Relaxed point defects in Ta4MoC5 (P63/mmc)

Each is one defect in a periodic cell, named by the atoms that it adds and removes. Nearby atoms may have rearranged, and its site needn't be the most stable one. Unless it was free, the lattice is the bulk crystal's, which may come from another functional.

One interstitial H atom (C40HMo8Ta32), relaxed in r2SCAN with the lattice free:
81
Lattice="3.1165 5.3979 0 3.1165 -5.3979 0 0 0 -26.0712" pbc="T T T"
Ta 3.117 -3.6 -24.765
Ta 1.559 -0.901 -24.765
Ta 4.676 -0.901 -24.765
Ta 3.117 1.798 -24.763
C 3.117 -1.8 -23.48
C 1.559 0.899 -23.478
C 4.675 0.899 -23.478
C 3.117 3.597 -23.478
Ta 1.562 -2.698 -22.239
Ta 4.673 -2.698 -22.239
Ta 0.001 -0.001 -22.247
Ta 3.117 -0.004 -22.239
C 3.117 -3.578 -20.878
C 1.578 -0.911 -20.878
C 4.657 -0.911 -20.878
C 3.117 1.798 -20.874
Mo 3.117 -1.8 -19.557
H 0.001 -0.001 -19.557
Mo 1.586 0.914 -19.557
Mo 4.649 0.914 -19.557
Mo 3.117 3.567 -19.557
C 3.117 -3.578 -18.235
C 1.578 -0.911 -18.235
C 4.657 -0.911 -18.235
C 3.117 1.798 -18.239
Ta 1.562 -2.698 -16.874
Ta 4.673 -2.698 -16.874
Ta 0.001 -0.001 -16.866
Ta 3.117 -0.004 -16.874
C 3.117 -1.8 -15.633
C 1.559 0.899 -15.635
C 4.675 0.899 -15.635
C 3.117 3.597 -15.635
Ta 3.117 1.798 -14.35
Ta 3.117 -3.6 -14.348
Ta 1.559 -0.901 -14.348
Ta 4.676 -0.901 -14.348
C 1.559 -2.7 -13.024
C 0.001 -0.001 -13.023
C 3.117 -0.001 -13.024
C 1.559 2.698 -13.024
Ta 3.117 -1.8 -11.7
Ta 1.559 0.899 -11.7
Ta 4.675 0.899 -11.7
Ta 3.117 3.597 -11.7
C 3.117 -3.6 -10.408
C 1.559 -0.901 -10.408
C 4.676 -0.901 -10.408
C 3.117 1.798 -10.408
Ta 1.559 -2.7 -9.163
Ta 0.001 -0.001 -9.163
Ta 3.117 -0.001 -9.163
Ta 1.559 2.698 -9.163
C 3.117 -1.8 -7.815
C 1.559 0.899 -7.814
C 4.676 0.899 -7.814
C 3.117 3.598 -7.814
Mo 3.117 -3.599 -6.521
Mo 1.559 -0.901 -6.521
Mo 4.675 -0.901 -6.521
Mo 3.117 1.798 -6.521
C 3.117 -1.8 -5.228
C 1.559 0.899 -5.228
C 4.676 0.899 -5.228
C 3.117 3.598 -5.228
Ta 1.559 -2.7 -3.879
Ta 0.001 -0.001 -3.879
Ta 3.117 -0.001 -3.879
Ta 1.559 2.698 -3.879
C 3.117 -3.6 -2.634
C 1.559 -0.901 -2.634
C 4.676 -0.901 -2.634
C 3.117 1.798 -2.635
Ta 3.117 -1.8 -1.342
Ta 1.559 0.899 -1.342
Ta 4.675 0.899 -1.342
Ta 3.117 3.597 -1.342
C 1.559 -2.7 -0.018
C 0.001 -0.001 -0.019
C 3.117 -0.001 -0.018
C 1.559 2.698 -0.018
